Relaxed surfaces of LaCu3O4 (Pm-3n)

Miller indices refer to the conventional cell with roughly a = 5.8 Å. A slab's termination, or an adsorbate's site, needn't be the most stable one. Unless it was free, the lattice is the bulk crystal's, which may come from another functional.

A (111) slab (48 Cu, 16 La and 64 O atoms), relaxed in r2SCAN:
128
Lattice="8.1277 0 0 0 14.0771 0 0 0 28.9256" pbc="T T F"
O 4.614 13.873 7.8
Cu 6.428 13.887 7.811
O 0.189 14.07 7.793
Cu 1.158 1.598 7.902
Cu 1.116 12.413 8.025
O 1.848 3.284 8.071
O 2.013 10.805 8.096
La 4.139 11.701 8.594
La 0.111 4.611 8.727
Cu 3.336 0.683 8.979
Cu 7.434 10.765 8.985
O 6.529 12.312 8.976
O 4.131 2.344 9.441
Cu 3.052 3.949 9.441
O 0.073 9.146 9.399
O 2.311 13.195 9.399
O 6.262 5.982 9.497
Cu 7.237 7.56 9.504
Cu 2.004 9.425 9.471
Cu 5.972 2.372 9.559
O 2.043 5.678 9.578
O 3.966 9.395 9.581
O 7.797 2.474 9.709
La 4.1 7.02 10.177
La 8.113 14.069 10.341
O 4.148 4.644 11.031
Cu 6.102 4.665 11.092
Cu 1.015 6.443 11.145
O 2.018 8.169 11.08
O 4.081 11.772 11.053
Cu 2.106 11.855 11.13
O 8.085 4.717 11.182
Cu 4.985 9.993 11.175
O 6.002 0.897 11.327
Cu 0.855 2.964 11.284
O 5.908 8.303 11.321
Cu 5.044 13.393 11.251
O 1.764 1.279 11.41
O 0.22 11.874 11.386
La 3.973 2.253 11.921
La 8.075 9.451 11.88
Cu 3.007 5.267 12.709
O 3.962 6.966 12.701
O 6.046 3.455 12.791
O 2.019 3.608 12.819
Cu 6.022 7.055 12.796
O 8.09 7.07 12.771
Cu 2.998 8.709 12.78
O 6.062 10.638 12.775
Cu 7.056 12.38 12.826
Cu 1.861 0.047 12.946
O 8.023 0.033 12.916
Cu 7.019 1.726 12.874
O 2.024 10.394 12.891
O 3.791 0.053 13.019
La 3.956 11.734 13.583
La 8.06 4.738 13.672
Cu 5.011 4.077 14.45
O 5.994 5.835 14.38
O 4.081 9.315 14.411
Cu 6.054 9.349 14.426
O 8.032 9.341 14.435
Cu 0.899 11.07 14.426
Cu 4.963 0.66 14.5
O 0.017 2.415 14.515
Cu 1.99 2.381 14.499
O 3.968 2.389 14.491
O 1.93 5.894 14.546
Cu 0.947 7.653 14.476
O 1.87 12.826 14.466
O 5.934 12.98 14.46
La 3.996 6.991 15.254
La 8.02 14.073 15.343
O 7.855 11.677 15.907
O 6.088 1.335 16.034
O 3.959 11.697 16.01
Cu 5.925 11.682 15.98
Cu 7.062 3.02 16.146
Cu 1.959 4.674 16.13
O 6.083 8.121 16.107
O 1.982 8.275 16.135
Cu 2.955 10.003 16.051
Cu 2.993 13.427 16.101
O 1.999 1.091 16.151
O 4.027 4.659 16.154
O 8.026 4.764 16.225
Cu 7.071 6.462 16.216
La 4.012 2.278 17.046
La 8.037 9.476 17.005
O 5.827 10.45 17.515
O 4.284 13.933 17.54
O 1.845 3.427 17.605
Cu 4.919 8.765 17.641
O 1.938 10.832 17.599
O 4.021 7.012 17.743
Cu 0.98 12.413 17.675
Cu 0.922 1.736 17.751
O 6.082 3.56 17.846
Cu 5.079 5.286 17.781
Cu 2.038 7.065 17.833
Cu 6.17 13.952 17.796
O 0.084 7.085 17.895
O 0.017 14.034 17.873
La 4.05 11.738 18.585
La 0.036 4.709 18.749
O 3.732 9.255 19.216
O 8.03 2.334 19.345
O 6.106 6.051 19.347
Cu 3.174 4.169 19.42
O 2.198 5.748 19.429
Cu 1.907 9.358 19.366
Cu 6.068 2.305 19.455
O 4.137 2.584 19.526
Cu 7.116 7.78 19.485
O 0.067 9.386 19.485
O 6.375 12.611 19.528
Cu 3.371 0.965 19.941
Cu 7.4 11.046 19.948
O 2.465 13.495 19.951
La 4.175 7.12 20.198
La 0.075 0.028 20.332
O 6.077 0.925 20.83
O 5.913 8.445 20.855
Cu 5.18 13.394 20.901
Cu 5.223 10.131 21.026
O 4.254 11.737 21.134
O 0.551 11.934 21.126
Cu 2.365 11.92 21.115
